Relaxed surfaces of Mg3In4 (Cmmm)

Miller indices refer to the conventional cell with roughly a = 3.2 Å, b = 30.7 Å, c = 3.2 Å. A slab's termination, or an adsorbate's site, needn't be the most stable one. Unless it was free, the lattice is the bulk crystal's, which may come from another functional.

A (010) slab (4 In and 3 Mg atoms), relaxed in r2SCAN:
7
Lattice="3.2106 0 0 0 3.2842 0 0 0 27.1857" pbc="T T F"
In 1.605 0 7.06
Mg 0 1.642 9.248
In 1.605 0 11.424
Mg 0 1.642 13.593
In 1.605 0 15.762
Mg 0 1.642 17.937
In 1.605 0 20.126

A (010) slab with Cl added as an adsorbate (1 Cl, 16 In and 12 Mg atoms), relaxed in r2SCAN with the first 16 atoms held:
29
Lattice="0 6.5685 0 -6.4212 -3.2842 0 0 0 27.1857" pbc="T T F"
In -4.816 0 5.81
In -1.605 0 5.81
In -4.816 3.284 5.81
In -1.605 3.284 5.81
Mg -3.211 -1.642 7.998
Mg -3.211 1.642 7.998
Mg 0 1.642 7.998
Mg 0 4.926 7.998
In -4.816 0 10.174
In -1.605 0 10.174
In -4.816 3.284 10.174
In -1.605 3.284 10.174
Mg -3.211 -1.642 12.343
Mg -3.211 1.642 12.343
Mg 0 1.642 12.343
Mg 0 4.926 12.343
In -4.826 0 14.512
In -1.604 0 14.51
In -4.825 3.284 14.505
In -1.594 3.284 14.52
Mg -3.218 -1.644 16.67
Mg -3.218 1.644 16.67
Mg -0.001 1.613 16.743
Mg -0.001 4.956 16.743
In -4.844 0 18.928
In -1.712 0 18.851
In -4.736 3.284 18.887
In -1.597 3.284 18.905
Cl -0.073 0 20.903
